Relaxed structures from a DFT study of gaseous Ir(OMe)2; name: dimethoxoiridium

They can include metastable forms and fragments. An ion may have rearranged or come apart. Learned potentials proposed many of the starting structures.

The neutral form of Ir(OMe)2 (2 C, 6 H, 1 Ir and 2 O atoms, doublet), relaxed in ωB97X-D3(BJ):
11
pbc="F F F"
Ir 0.523 0.23 0.611
C 1.962 -1.677 -1.233
O 1.787 -0.816 -0.13
H 1.05 -1.749 -1.828
H 2.777 -1.288 -1.849
H 2.239 -2.665 -0.857
C -2.13 1.604 1.037
O -0.79 1.251 1.301
H -2.743 1.285 1.884
H -2.186 2.691 0.945
H -2.49 1.134 0.12

The cation of Ir(OMe)2 (2 C, 6 H, 1 Ir and 2 O atoms, charge +1, singlet), relaxed in ωB97X-D3(BJ):
11
pbc="F F F"
Ir 0.019 0 0.034
C -1.303 2.761 0.753
O -0.694 1.5 0.435
H -0.913 3.491 0.045
H -1.021 3 1.778
H -2.379 2.631 0.65
C 1.296 -2.761 -0.764
O 0.723 -1.5 -0.385
H 1.808 -3.155 0.112
H 1.988 -2.563 -1.582
H 0.474 -3.404 -1.076

The anion of Ir(OMe)2 (2 C, 6 H, 1 Ir and 2 O atoms, charge -1, triplet), relaxed in ωB97X-D3(BJ):
11
pbc="F F F"
Ir 0.008 0.004 0.009
C 2.12 -1.704 -1.138
O 1.078 -1.586 -0.226
H 1.793 -1.535 -2.176
H 2.938 -0.992 -0.937
H 2.547 -2.721 -1.086
C -2.123 1.703 1.135
O -1.06 1.595 0.246
H -1.818 1.525 2.18
H -2.55 2.72 1.083
H -2.934 0.991 0.91
